Relaxed structures: I41/amd Zr9S2(101) on P-3m1 CaMg2Sb2(0001)

2 cells of Zr9S2(101) on 12 of CaMg2Sb2(0001), with [11-1] along [5-4-10]; the film is strained by +4.6% and +2.0% in the plane and −2.6% along its normal. The learned potential PET-MAD placed the film on the substrate, for up to three pairs of terminations. DFT then relaxed up to 6 Å on each side of the interface, with the rest of the substrate held and the rest of the film rigid, and the same atoms of each slab alone.

The interface (36 Ca, 72 Mg, 32 S, 72 Sb and 144 Zr atoms), relaxed in r2SCAN+rVV10:
356
Lattice="-2.3259 12.0857 0 -18.6072 0 0 0 0 51.2" pbc="T T F"
Mg -16.284 1.347 6.637
Mg -11.632 1.347 6.637
Mg -6.981 1.347 6.637
Mg -2.329 1.347 6.637
Mg -18.61 5.376 6.637
Mg -13.958 5.376 6.637
Mg -9.306 5.376 6.637
Mg -4.655 5.376 6.637
Mg -16.284 9.404 6.637
Mg -11.632 9.404 6.637
Mg -6.981 9.404 6.637
Mg -2.329 9.404 6.637
Sb -18.608 2.689 7.232
Sb -13.957 2.689 7.232
Sb -9.305 2.689 7.232
Sb -4.653 2.689 7.232
Sb -16.283 6.717 7.232
Sb -11.631 6.717 7.232
Sb -6.979 6.717 7.232
Sb -2.327 6.717 7.232
Sb -18.608 10.746 7.232
Sb -13.957 10.746 7.232
Sb -9.305 10.746 7.232
Sb -4.653 10.746 7.232
Ca -18.604 0.002 9.188
Ca -13.952 0.002 9.188
Ca -9.3 0.002 9.188
Ca -4.648 0.002 9.188
Ca -16.278 4.031 9.188
Ca -11.626 4.031 9.188
Ca -6.974 4.031 9.188
Ca -2.322 4.031 9.188
Ca -18.604 8.059 9.188
Ca -13.952 8.059 9.188
Ca -9.3 8.059 9.188
Ca -4.648 8.059 9.188
Sb -16.281 1.343 11.015
Sb -11.63 1.343 11.015
Sb -6.978 1.343 11.015
Sb -2.326 1.343 11.015
Sb -18.607 5.371 11.015
Sb -13.955 5.371 11.015
Sb -9.304 5.371 11.015
Sb -4.652 5.371 11.015
Sb -16.281 9.4 11.015
Sb -11.63 9.4 11.015
Sb -6.978 9.4 11.015
Sb -2.326 9.4 11.015
Mg -18.607 2.686 11.942
Mg -13.955 2.686 11.942
Mg -9.304 2.686 11.942
Mg -4.652 2.686 11.942
Mg -16.281 6.714 11.942
Mg -11.63 6.714 11.942
Mg -6.978 6.714 11.942
Mg -2.326 6.714 11.942
Mg -18.607 10.743 11.942
Mg -13.955 10.743 11.942
Mg -9.304 10.743 11.942
Mg -4.652 10.743 11.942
Mg -16.281 1.343 13.92
Mg -11.63 1.343 13.92
Mg -6.978 1.343 13.92
Mg -2.326 1.343 13.92
Mg -18.607 5.371 13.92
Mg -13.955 5.371 13.92
Mg -9.304 5.371 13.92
Mg -4.652 5.371 13.92
Mg -16.281 9.4 13.92
Mg -11.63 9.4 13.92
Mg -6.978 9.4 13.92
Mg -2.326 9.4 13.92
Sb -18.607 2.686 14.848
Sb -13.955 2.686 14.848
Sb -9.304 2.686 14.848
Sb -4.652 2.686 14.848
Sb -16.281 6.714 14.848
Sb -11.63 6.714 14.848
Sb -6.978 6.714 14.848
Sb -2.326 6.714 14.848
Sb -18.607 10.743 14.848
Sb -13.955 10.743 14.848
Sb -9.304 10.743 14.848
Sb -4.652 10.743 14.848
Ca -13.955 0 16.7
Ca -9.304 0 16.7
Ca -4.652 0 16.7
Ca 0 0 16.7
Ca -16.281 4.029 16.7
Ca -11.63 4.029 16.7
Ca -6.978 4.029 16.7
Ca -2.326 4.029 16.7
Ca -18.607 8.057 16.7
Ca -13.955 8.057 16.7
Ca -9.304 8.057 16.7
Ca -4.652 8.057 16.7
Sb -16.281 1.343 18.553
Sb -11.63 1.343 18.553
Sb -6.978 1.343 18.553
Sb -2.326 1.343 18.553
Sb -18.607 5.371 18.553
Sb -13.955 5.371 18.553
Sb -9.304 5.371 18.553
Sb -4.652 5.371 18.553
Sb -16.281 9.4 18.553
Sb -11.63 9.4 18.553
Sb -6.978 9.4 18.553
Sb -2.326 9.4 18.553
Mg -18.607 2.686 19.48
Mg -13.955 2.686 19.48
Mg -9.304 2.686 19.48
Mg -4.652 2.686 19.48
Mg -16.281 6.714 19.48
Mg -11.63 6.714 19.48
Mg -6.978 6.714 19.48
Mg -2.326 6.714 19.48
Mg -18.607 10.743 19.48
Mg -13.955 10.743 19.48
Mg -9.304 10.743 19.48
Mg -4.652 10.743 19.48
Mg -16.281 1.343 21.458
Mg -11.63 1.343 21.458
Mg -6.978 1.343 21.458
Mg -2.326 1.343 21.458
Mg -18.607 5.371 21.458
Mg -13.955 5.371 21.458
Mg -9.304 5.371 21.458
Mg -4.652 5.371 21.458
Mg -16.281 9.4 21.458
Mg -11.63 9.4 21.458
Mg -6.978 9.4 21.458
Mg -2.326 9.4 21.458
Sb -18.594 10.774 22.331
Sb -18.625 2.665 22.364
Sb -13.939 2.693 22.364
Sb -9.285 2.653 22.431
Sb -16.306 6.73 22.356
Sb -11.607 6.708 22.35
Sb -6.977 6.72 22.379
Sb -2.342 6.734 22.357
Sb -9.339 10.74 22.369
Sb -13.945 10.775 22.37
Sb -4.621 2.633 22.545
Sb -4.637 10.73 22.465
Ca -13.955 8.11 24.008
Ca -13.901 0.062 24.2
Ca -16.379 3.951 24.162
Ca -2.129 4.207 24.2
Ca -9.313 8.13 24.201
Ca -18.676 8.248 24.172
Ca -7.072 11.739 24.191
Ca -18.442 0.034 24.258
Ca -11.533 3.97 24.282
Ca -7.015 4.043 24.288
Ca -11.643 12.018 24.328
Ca -4.7 7.933 24.407
Sb -13.969 5.453 25.599
Sb -18.521 5.675 25.859
Sb -16.161 1.09 26.012
Mg -4.219 2.427 26.01
Sb -9.057 5.677 25.982
Sb -11.842 9.209 25.973
Sb -4.708 5.167 26.091
Sb -2.29 9.371 26.073
Sb -16.705 9.808 26.274
Mg -4.472 10.945 26.334
Sb -6.688 0.9 26.382
Sb -11.743 1.401 26.42
Mg -16.211 7.007 26.379
Sb -6.732 9.233 26.714
Sb -1.659 1.544 26.79
Mg -11.647 6.448 26.904
Mg -14.074 10.672 26.902
Mg -14.706 3.2 27.01
Mg -2.414 6.686 26.976
Mg -9.14 1.885 27.434
Mg -10.427 10.688 27.729
Mg -19.358 4.079 27.826
Zr -4.19 0.105 28.04
Zr -6.076 3.253 28.187
Zr -19.132 10.518 28.249
Zr -14.237 0.343 28.336
Zr -6.345 6.477 28.318
Mg -9.369 7.872 28.341
Mg -17.439 1.793 28.381
Zr -14.252 6.03 28.518
Zr -8.911 4.712 28.596
Zr -4.028 9.101 28.7
Zr -12.213 3.169 28.931
Zr -15.94 8.644 28.888
Zr -12.816 8.773 29.141
Zr -17.208 5.769 29.168
Zr -2.973 2.863 29.316
Zr -1.28 0.019 29.56
Zr -6.758 0.223 29.582
S -18.515 8.219 29.582
S -14.696 10.957 29.589
S -8.114 2.394 29.738
S -4.486 4.955 29.676
Zr -7.088 9.577 29.679
Zr -15.18 3.386 29.915
Zr -11.515 6.046 29.896
Zr -10.044 0.195 30.045
Zr -1.961 6.246 30.055
Zr -16.444 0.399 30.847
Zr -18.715 3.716 30.781
Zr -1.851 9.497 30.819
Zr -10.542 9.768 30.814
Zr -8.323 6.587 30.942
Zr -4.917 7.239 30.896
Zr -13.041 1.098 30.985
Zr -17.07 10.173 31.002
Zr -4.296 0.834 31.075
Zr -10.092 3.389 31.059
Zr -6.549 4.061 31.06
Zr -14.812 7.008 31.223
Zr -4.909 10.468 31.842
Zr -13.088 4.412 31.93
Zr -18.312 7.233 32.038
Zr -13.907 10.426 32.029
Zr -3.491 4.503 32.129
S -2.431 11.715 32.106
Zr -7.957 1.218 32.166
S -6.793 8.468 32.173
Zr -1.769 1.656 32.346
S -14.963 2.289 32.268
S -10.472 5.65 32.291
Zr -8.157 10.696 32.449
Zr -16.287 4.619 32.481
Zr -12.155 7.671 32.473
Zr -2.723 7.446 33.033
Zr -10.919 1.352 33.1
Zr -17.377 1.794 33.41
Zr -6.137 6.012 33.51
Zr -9.205 7.858 33.476
Zr -19.008 10.291 33.479
Zr -16.646 12.013 33.523
Zr -8.466 4.294 33.553
Zr -19.355 4.632 33.684
Zr -11.215 10.675 33.684
Zr -5.642 2.748 33.962
Zr -16.109 8.791 33.962
S -6.67 0.177 34.32
Zr -3.843 0.201 34.319
S -2.927 2.974 34.301
S -17.137 6.22 34.32
Zr -14.31 6.244 34.319
S -13.394 9.017 34.301
Zr -14.063 2.953 34.603
Zr -11.349 4.988 34.603
Zr -5.923 8.996 34.603
Zr -3.209 11.031 34.603
Zr -8.692 1.57 35.175
Zr -3.595 5.351 35.192
Zr -19.159 7.613 35.175
Zr -14.061 11.393 35.192
Zr -0.935 1.935 35.763
Zr -16.831 3.975 35.768
Zr -11.402 7.978 35.763
Zr -8.69 10.018 35.768
Zr -16.584 0.683 36.049
S -13.761 0.703 36.049
Zr -8.444 6.726 36.049
S -5.62 6.746 36.049
S -9.355 3.951 36.061
S -19.821 9.994 36.061
Zr -6.644 4.176 36.408
Zr -17.11 10.219 36.408
Zr -11.545 2.296 36.683
Zr -3.405 8.339 36.683
Zr -6.111 0.914 36.871
Zr -3.799 2.643 36.862
Zr -13.519 5.126 36.888
Zr -16.577 6.957 36.871
Zr -14.265 8.686 36.862
Zr -5.379 11.169 36.888
Zr -1.393 5.534 37.284
Zr -11.86 11.577 37.284
Zr -14.614 2.285 37.917
Zr -10.538 5.291 37.931
Zr -6.473 8.328 37.917
Zr -2.397 11.334 37.931
S -1.746 1.266 38.163
Zr -8.723 2.41 38.194
S -15.937 4.54 38.166
Zr -4.422 5.672 38.203
S -12.213 7.309 38.163
Zr -19.189 8.453 38.194
S -7.796 10.583 38.166
Zr -14.888 11.715 38.203
Zr -17.846 2.464 38.584
Zr -9.705 8.507 38.584
Zr -7.923 5.987 39.313
Zr -18.39 12.03 39.313
Zr -5.713 2.841 39.369
Zr -2.26 3.503 39.417
Zr -17.856 5.72 39.438
Zr -16.179 8.883 39.369
Zr -12.726 9.546 39.417
Zr -9.715 11.763 39.438
Zr -3.938 0.349 39.487
Zr -12.189 3.231 39.536
Zr -14.404 6.392 39.487
Zr -4.048 9.274 39.536
Zr -10.417 0.702 40.431
Zr -2.277 6.745 40.431
Zr -0.927 0.788 40.657
S -7.93 1.928 40.68
Zr -15.716 3.595 40.667
S -4.184 4.717 40.675
Zr -11.393 6.831 40.657
S -18.396 7.971 40.68
Zr -7.575 9.638 40.667
S -14.651 10.76 40.675
Zr -13.664 0.941 41.003
Zr -9.637 3.943 40.994
Zr -5.523 6.983 41.003
Zr -20.103 9.986 40.994
Zr -18.677 3.622 41.599
Zr -10.536 9.665 41.599
Zr -6.638 4.151 41.917
Zr -17.104 10.194 41.917
Zr -5.899 0.551 41.961
Zr -3.512 2.311 41.955
Zr -16.366 6.594 41.961
Zr -13.978 8.353 41.955
Zr -16.763 0.96 42.227
Zr -8.622 7.003 42.227
Zr -13.534 5.172 42.394
Zr -5.393 11.215 42.394
Zr -11.688 2.425 42.765
S -14.611 2.543 42.848
S -10.781 5.419 42.807
Zr -3.547 8.468 42.765
S -6.47 8.586 42.848
S -2.641 11.462 42.807
Zr -8.628 1.577 43.132
Zr -3.605 5.252 43.124
Zr -19.095 7.62 43.132
Zr -14.072 11.294 43.124
Zr -1.094 1.651 43.699
Zr -16.495 4.08 43.683
Zr -11.561 7.694 43.699
Zr -8.354 10.123 43.683
Zr -14.359 0.223 44.092
Zr -8.755 4.406 44.089
Zr -6.218 6.266 44.092
Zr -19.222 10.448 44.089
Zr -5.832 3.005 44.428
Zr -16.298 9.047 44.428
S -6.676 0.447 44.539
S -3.169 3.023 44.537
S -17.143 6.49 44.539
S -13.635 9.066 44.537
Zr -4.112 0.622 44.625
Zr -14.579 6.665 44.625

The strained slab of I41/amd Zr9S2(101) alone (32 S and 144 Zr atoms), relaxed in r2SCAN+rVV10:
176
Lattice="-2.3259 12.0857 0 -18.6072 0 0 0 0 30.24" pbc="T T F"
Zr -14.485 0.19 7.101
Zr -8.611 4.557 7.114
Zr -6.346 6.233 7.101
Zr -19.078 10.598 7.114
Zr -14.069 5.861 7.307
Zr -5.931 11.896 7.31
Zr -5.547 2.716 7.485
Zr -12.332 3.481 7.534
Zr -16.01 8.759 7.482
Zr -4.191 9.52 7.535
Zr -2.508 2.904 8.041
Zr -17.097 5.867 8.028
Zr -12.974 8.944 8.037
Zr -8.958 11.908 8.029
S -8.086 2.135 8.083
S -4.216 4.993 8.072
S -18.551 8.177 8.083
S -14.681 11.036 8.071
Zr -0.794 0.174 8.249
Zr -11.259 6.218 8.25
Zr -15.266 3.252 8.256
Zr -7.127 9.29 8.256
Zr -9.99 0.227 8.676
Zr -1.85 6.271 8.675
Zr -13.044 1.177 9.392
Zr -9.965 3.479 9.417
Zr -18.684 3.776 9.446
Zr -4.903 7.219 9.394
Zr -20.431 9.523 9.417
Zr -10.545 9.816 9.447
Zr -16.414 0.465 9.462
Zr -8.274 6.508 9.463
Zr -6.572 4.154 9.647
Zr -17.039 10.196 9.646
Zr -4.452 1.197 9.786
Zr -14.92 7.24 9.786
Zr -13.042 4.488 10.346
Zr -4.901 10.531 10.345
Zr -7.799 1.253 10.61
Zr -3.478 4.488 10.616
Zr -18.268 7.295 10.611
Zr -13.944 10.53 10.615
S -14.905 2.412 10.76
S -10.526 5.671 10.757
S -6.765 8.456 10.76
S -2.385 11.714 10.757
Zr -1.706 1.68 10.979
Zr -16.257 4.683 10.985
Zr -12.173 7.721 10.98
Zr -8.116 10.727 10.983
Zr -10.837 1.387 11.574
Zr -2.696 7.432 11.575
Zr -17.353 1.88 11.987
Zr -9.213 7.923 11.987
Zr -14.269 0.033 12.065
Zr -8.494 4.317 12.074
Zr -6.129 6.076 12.066
Zr -18.96 10.36 12.073
Zr -19.343 4.697 12.23
Zr -11.203 10.74 12.23
Zr -5.63 2.813 12.507
Zr -16.097 8.856 12.507
S -2.915 3.039 12.847
S -13.382 9.082 12.847
S -6.658 0.242 12.866
Zr -3.832 0.266 12.865
S -17.125 6.285 12.866
Zr -14.298 6.309 12.865
Zr -14.052 3.018 13.148
Zr -11.338 5.053 13.148
Zr -5.911 9.061 13.148
Zr -3.197 11.096 13.148
Zr -8.681 1.635 13.721
Zr -3.583 5.416 13.738
Zr -19.147 7.678 13.721
Zr -14.049 11.459 13.738
Zr -0.923 2 14.308
Zr -16.819 4.04 14.313
Zr -11.39 8.043 14.308
Zr -8.678 10.083 14.313
Zr -16.572 0.748 14.595
S -13.749 0.768 14.595
S -9.343 4.016 14.606
Zr -8.432 6.791 14.595
S -5.608 6.811 14.595
S -19.809 10.059 14.606
Zr -6.632 4.241 14.954
Zr -17.098 10.284 14.954
Zr -11.533 2.361 15.228
Zr -3.393 8.404 15.228
Zr -6.099 0.98 15.416
Zr -3.787 2.708 15.407
Zr -13.507 5.191 15.434
Zr -16.566 7.022 15.416
Zr -14.253 8.751 15.407
Zr -5.367 11.234 15.434
Zr -1.381 5.599 15.829
Zr -11.848 11.642 15.829
Zr -14.602 2.35 16.462
Zr -10.526 5.356 16.477
Zr -6.462 8.393 16.462
Zr -2.385 11.399 16.477
S -1.734 1.331 16.709
Zr -8.711 2.475 16.739
S -15.925 4.605 16.711
Zr -4.41 5.737 16.749
S -12.201 7.374 16.709
Zr -19.178 8.518 16.739
S -7.784 10.648 16.711
Zr -14.876 11.78 16.749
Zr -17.834 2.529 17.129
Zr -9.693 8.572 17.129
Zr -16.052 0.009 17.858
Zr -5.701 2.906 17.915
Zr -7.912 6.052 17.858
Zr -16.167 8.948 17.915
Zr -3.926 0.414 18.032
Zr -2.248 3.568 17.962
Zr -17.844 5.785 17.984
Zr -14.392 6.457 18.032
Zr -12.714 9.611 17.962
Zr -9.703 11.828 17.984
Zr -12.177 3.296 18.082
Zr -4.036 9.339 18.082
Zr -10.405 0.767 18.977
Zr -2.265 6.81 18.977
Zr -0.915 0.853 19.203
S -7.918 1.993 19.225
Zr -15.704 3.66 19.213
S -4.173 4.782 19.22
Zr -11.381 6.896 19.203
S -18.385 8.036 19.225
Zr -7.563 9.703 19.213
S -14.639 10.825 19.22
Zr -13.652 1.006 19.548
Zr -9.625 4.008 19.54
Zr -5.512 7.049 19.548
Zr -20.091 10.051 19.54
Zr -18.665 3.687 20.145
Zr -10.524 9.73 20.145
Zr -5.887 0.616 20.506
Zr -3.5 2.376 20.5
Zr -6.626 4.216 20.463
Zr -16.354 6.659 20.506
Zr -13.966 8.418 20.5
Zr -17.093 10.259 20.463
Zr -16.751 1.025 20.772
Zr -8.61 7.068 20.772
Zr -13.522 5.237 20.939
Zr -5.381 11.28 20.939
Zr -11.676 2.49 21.31
Zr -3.535 8.533 21.31
S -14.599 2.608 21.394
S -10.769 5.484 21.353
S -6.458 8.651 21.394
S -2.629 11.527 21.353
Zr -8.616 1.642 21.677
Zr -3.594 5.317 21.67
Zr -19.083 7.685 21.677
Zr -14.06 11.36 21.67
Zr -1.082 1.716 22.245
Zr -16.483 4.145 22.228
Zr -11.549 7.759 22.245
Zr -8.342 10.188 22.228
Zr -14.347 0.288 22.638
Zr -8.744 4.471 22.635
Zr -6.207 6.331 22.638
Zr -19.21 10.514 22.635
Zr -5.82 3.07 22.973
Zr -16.286 9.112 22.973
S -6.664 0.513 23.084
S -3.157 3.088 23.083
S -17.131 6.555 23.084
S -13.623 9.131 23.083
Zr -4.101 0.687 23.17
Zr -14.567 6.73 23.17

The interface (36 Ca, 72 Mg, 32 S, 72 Sb and 144 Zr atoms), relaxed in r2SCAN+rVV10:
356
Lattice="-2.3259 12.0857 0 -18.6072 0 0 0 0 51.2" pbc="T T F"
Mg -16.284 1.347 6.683
Mg -11.632 1.347 6.683
Mg -6.981 1.347 6.683
Mg -2.329 1.347 6.683
Mg -18.61 5.376 6.683
Mg -13.958 5.376 6.683
Mg -9.306 5.376 6.683
Mg -4.655 5.376 6.683
Mg -16.284 9.404 6.683
Mg -11.632 9.404 6.683
Mg -6.981 9.404 6.683
Mg -2.329 9.404 6.683
Sb -18.608 2.689 7.277
Sb -13.957 2.689 7.277
Sb -9.305 2.689 7.277
Sb -4.653 2.689 7.277
Sb -16.283 6.717 7.277
Sb -11.631 6.717 7.277
Sb -6.979 6.717 7.277
Sb -2.327 6.717 7.277
Sb -18.608 10.746 7.277
Sb -13.957 10.746 7.277
Sb -9.305 10.746 7.277
Sb -4.653 10.746 7.277
Ca -18.604 0.002 9.234
Ca -13.952 0.002 9.234
Ca -9.3 0.002 9.234
Ca -4.648 0.002 9.234
Ca -16.278 4.031 9.234
Ca -11.626 4.031 9.234
Ca -6.974 4.031 9.234
Ca -2.322 4.031 9.234
Ca -18.604 8.059 9.234
Ca -13.952 8.059 9.234
Ca -9.3 8.059 9.234
Ca -4.648 8.059 9.234
Sb -16.281 1.343 11.06
Sb -11.63 1.343 11.06
Sb -6.978 1.343 11.06
Sb -2.326 1.343 11.06
Sb -18.607 5.371 11.06
Sb -13.955 5.371 11.06
Sb -9.304 5.371 11.06
Sb -4.652 5.371 11.06
Sb -16.281 9.4 11.06
Sb -11.63 9.4 11.06
Sb -6.978 9.4 11.06
Sb -2.326 9.4 11.06
Mg -18.607 2.686 11.988
Mg -13.955 2.686 11.988
Mg -9.304 2.686 11.988
Mg -4.652 2.686 11.988
Mg -16.281 6.714 11.988
Mg -11.63 6.714 11.988
Mg -6.978 6.714 11.988
Mg -2.326 6.714 11.988
Mg -18.607 10.743 11.988
Mg -13.955 10.743 11.988
Mg -9.304 10.743 11.988
Mg -4.652 10.743 11.988
Mg -16.281 1.343 13.966
Mg -11.63 1.343 13.966
Mg -6.978 1.343 13.966
Mg -2.326 1.343 13.966
Mg -18.607 5.371 13.966
Mg -13.955 5.371 13.966
Mg -9.304 5.371 13.966
Mg -4.652 5.371 13.966
Mg -16.281 9.4 13.966
Mg -11.63 9.4 13.966
Mg -6.978 9.4 13.966
Mg -2.326 9.4 13.966
Sb -18.607 2.686 14.893
Sb -13.955 2.686 14.893
Sb -9.304 2.686 14.893
Sb -4.652 2.686 14.893
Sb -16.281 6.714 14.893
Sb -11.63 6.714 14.893
Sb -6.978 6.714 14.893
Sb -2.326 6.714 14.893
Sb -18.607 10.743 14.893
Sb -13.955 10.743 14.893
Sb -9.304 10.743 14.893
Sb -4.652 10.743 14.893
Ca -13.955 0 16.746
Ca -9.304 0 16.746
Ca -4.652 0 16.746
Ca 0 0 16.746
Ca -16.281 4.029 16.746
Ca -11.63 4.029 16.746
Ca -6.978 4.029 16.746
Ca -2.326 4.029 16.746
Ca -18.607 8.057 16.746
Ca -13.955 8.057 16.746
Ca -9.304 8.057 16.746
Ca -4.652 8.057 16.746
Sb -16.281 1.343 18.598
Sb -11.63 1.343 18.598
Sb -6.978 1.343 18.598
Sb -2.326 1.343 18.598
Sb -18.607 5.371 18.598
Sb -13.955 5.371 18.598
Sb -9.304 5.371 18.598
Sb -4.652 5.371 18.598
Sb -16.281 9.4 18.598
Sb -11.63 9.4 18.598
Sb -6.978 9.4 18.598
Sb -2.326 9.4 18.598
Mg -18.607 2.686 19.526
Mg -13.955 2.686 19.526
Mg -9.304 2.686 19.526
Mg -4.652 2.686 19.526
Mg -16.281 6.714 19.526
Mg -11.63 6.714 19.526
Mg -6.978 6.714 19.526
Mg -2.326 6.714 19.526
Mg -18.607 10.743 19.526
Mg -13.955 10.743 19.526
Mg -9.304 10.743 19.526
Mg -4.652 10.743 19.526
Mg -16.281 1.343 21.504
Mg -11.63 1.343 21.504
Mg -6.978 1.343 21.504
Mg -2.326 1.343 21.504
Mg -18.607 5.371 21.504
Mg -13.955 5.371 21.504
Mg -9.304 5.371 21.504
Mg -4.652 5.371 21.504
Mg -16.281 9.4 21.504
Mg -11.63 9.4 21.504
Mg -6.978 9.4 21.504
Mg -2.326 9.4 21.504
Sb -18.606 2.71 22.397
Sb -13.979 2.698 22.416
Sb -9.314 2.668 22.43
Sb -4.623 2.657 22.41
Sb -16.265 6.745 22.429
Sb -7.005 6.721 22.411
Sb -2.282 6.728 22.383
Sb -13.935 10.701 22.419
Sb -11.651 6.737 22.485
Sb -18.64 10.743 22.452
Sb -9.314 10.728 22.459
Sb -4.661 10.79 22.492
Ca -16.273 11.99 24.001
Ca -4.644 8.047 24.054
Ca -18.637 0.204 24.241
Ca -6.882 3.933 24.22
Ca -2.294 4.038 24.198
Ca -16.266 4.148 24.203
Ca -4.796 0.07 24.314
Ca -18.49 8.009 24.344
Ca -11.742 4.081 24.364
Ca -11.628 12.015 24.358
Ca -9.406 8.036 24.483
Ca -14.034 8.091 24.451
Sb -4.517 5.516 25.653
Sb -12.041 1.202 25.77
Sb -9.152 5.053 25.956
Sb -2.104 9.589 25.959
Sb -18.655 5.311 26.087
Sb -6.989 9.249 26.188
Mg -4.614 10.571 26.242
Sb -16.718 1.838 26.271
Mg -18.441 11.242 26.279
Sb -7.127 1.546 26.396
Sb -13.897 5.601 26.384
Sb -16.342 9.491 26.44
Mg -9.88 2.199 26.799
Mg -6.827 6.462 26.758
Sb -11.152 9.765 26.782
Sb -2.855 1.146 26.866
Mg -2.432 6.925 26.946
Mg -13.891 11.044 27.483
Mg -8.227 11.317 27.465
Mg -16.205 4.613 27.648
Mg -0.617 2.766 27.68
Mg -3.532 4.167 27.779
Mg -12.65 7.664 27.948
Mg -13.811 1.64 27.993
Zr -2.38 11.744 28.248
Zr -10.142 5.883 28.52
Zr -19.09 9.073 28.479
Zr -8.237 3.54 28.647
S -11.048 3.497 28.727
Zr -15.99 7.766 28.793
S -18.396 11.616 28.75
Zr -5.476 1.908 28.932
Zr -10.751 12.022 28.859
Zr -18.841 5.792 28.954
Zr -8.691 8.669 29.016
S -7.28 6.506 29.134
S -4.239 8.7 29.13
Zr -5.535 10.886 29.106
Zr -13.294 4.74 29.228
Zr -16.66 2.053 29.355
Zr -10.996 1.116 29.857
Zr -16.234 10.735 29.854
Zr -5.63 4.719 30.101
Zr -2.838 6.817 30.075
Zr -13.19 9.881 30.217
S -14.122 6.873 30.32
S -3.615 0.918 30.429
S -18.447 3.633 30.379
S -10.445 9.814 30.364
Zr -2.664 3.673 30.487
Zr -0.927 1.062 30.761
Zr -8.208 11.389 30.762
Zr -16.267 5.23 30.855
Zr -11.464 7.239 30.85
Zr -2.942 9.929 31.036
Zr -7.761 2.121 31.105
Zr -18.251 8.061 31.073
Zr -6.095 8.358 31.088
Zr -10.844 4.037 31.208
Zr -8.519 5.803 31.232
Zr -19.101 11.635 31.164
Zr -14.241 2.427 31.336
Zr -15.259 8.305 32.075
Zr -11.232 11.407 32.135
Zr -4.832 2.228 32.209
Zr -19.306 5.292 32.161
S -10.274 1.544 32.348
S -16.982 10.307 32.342
Zr -17.216 2.61 32.43
S -6.51 4.261 32.444
Zr -13.558 5.337 32.411
S -2.067 7.561 32.407
Zr -9.032 8.776 32.39
Zr -5.467 11.303 32.387
Zr -14.497 11.55 32.666
Zr -3.981 5.463 32.762
Zr -12.739 9.102 33.535
Zr -15.169 0.472 33.648
Zr -2.216 2.967 33.579
Zr -10.501 5.916 33.642
Zr -7.029 6.515 33.648
Zr -2.386 11.874 33.596
Zr -12.159 2.689 33.67
Zr -8.707 3.361 33.718
Zr -4.018 8.732 33.67
Zr -19.173 9.404 33.718
Zr -6.491 0.2 33.768
Zr -16.958 6.243 33.768
Zr -15.18 3.729 34.508
Zr -7.04 9.772 34.508
Zr -9.986 0.526 34.881
S -17.085 1.661 34.919
Zr -5.69 3.783 34.89
S -12.666 4.924 34.922
Zr -1.846 6.569 34.881
S -8.944 7.703 34.919
Zr -16.156 9.825 34.89
S -4.525 10.967 34.922
Zr -3.867 0.9 35.152
Zr -18.415 3.91 35.169
Zr -14.334 6.943 35.152
Zr -10.275 9.953 35.169
Zr -13.024 0.659 35.799
Zr -4.883 6.701 35.799
Zr -0.896 1.071 36.203
Zr -10.614 3.552 36.224
Zr -8.302 5.283 36.218
Zr -11.363 7.114 36.203
Zr -2.473 9.595 36.224
Zr -18.769 11.325 36.218
Zr -2.877 3.903 36.401
Zr -13.344 9.946 36.401
Zr -7.772 2.019 36.679
Zr -18.238 8.062 36.679
S -5.056 2.245 37.019
S -19.266 5.491 37.038
Zr -16.439 5.515 37.037
S -15.523 8.287 37.019
S -11.125 11.533 37.038
Zr -8.299 11.558 37.037
Zr -16.193 2.224 37.32
Zr -13.479 4.259 37.32
Zr -8.052 8.267 37.32
Zr -5.338 10.302 37.32
Zr -10.822 0.841 37.893
Zr -5.724 4.621 37.91
Zr -2.681 6.884 37.893
Zr -16.191 10.664 37.91
Zr -3.065 1.206 38.48
Zr -18.96 3.246 38.485
Zr -13.531 7.249 38.48
Zr -10.82 9.289 38.485
S -11.484 3.221 38.778
Zr -10.573 5.996 38.767
S -7.75 6.017 38.767
S -3.344 9.264 38.778
Zr -2.432 12.039 38.767
S -18.216 12.06 38.767
Zr -8.773 3.447 39.126
Zr -19.24 9.49 39.126
Zr -13.675 1.567 39.4
Zr -5.534 7.61 39.4
Zr -8.24 0.185 39.588
Zr -5.928 1.914 39.579
Zr -15.649 4.396 39.606
Zr -18.707 6.228 39.588
Zr -16.394 7.957 39.579
Zr -7.508 10.439 39.606
Zr -3.594 4.908 40.092
Zr -14.06 10.951 40.092
Zr -16.764 1.603 40.631
Zr -12.693 4.604 40.632
Zr -8.623 7.646 40.631
Zr -4.552 10.646 40.632
S -3.888 0.581 40.874
S -18.093 3.855 40.875
S -14.355 6.623 40.874
S -9.952 9.898 40.875
Zr -10.891 1.762 40.959
Zr -6.595 4.973 40.977
Zr -2.751 7.805 40.959
Zr -17.061 11.015 40.977
Zr -1.394 1.804 41.314
Zr -11.861 7.847 41.314
Zr -9.957 5.125 41.842
Zr -20.423 11.168 41.842
Zr -7.862 2.145 42.034
Zr -18.328 8.188 42.034
Zr -14.327 2.559 42.236
Zr -4.455 2.782 42.211
Zr -1.361 5.093 42.236
Zr -16.608 5.797 42.196
Zr -6.186 8.601 42.236
Zr -14.922 8.825 42.211
Zr -11.827 11.136 42.236
Zr -8.467 11.84 42.196
Zr -4.385 6.016 42.933
Zr -14.851 12.059 42.933
Zr -3.216 0.053 43.37
Zr -17.776 3.067 43.367
Zr -13.682 6.096 43.37
Zr -9.635 9.11 43.367
Zr -15.846 0.368 43.508
S -10.152 1.311 43.495
Zr -11.835 3.346 43.494
S -6.335 4.132 43.512
Zr -7.705 6.411 43.508
S -2.011 7.354 43.495
Zr -3.695 9.389 43.494
S -16.802 10.175 43.512
Zr -2.11 2.807 44.149
Zr -12.576 8.85 44.149
Zr -0.372 0.434 44.198
Zr -8.848 3.579 44.249
Zr -10.839 6.476 44.198
Zr -19.314 9.622 44.249
Zr -5.871 1.726 44.543
Zr -16.338 7.768 44.543
Zr -8.06 0.116 44.559
Zr -18.527 6.159 44.559
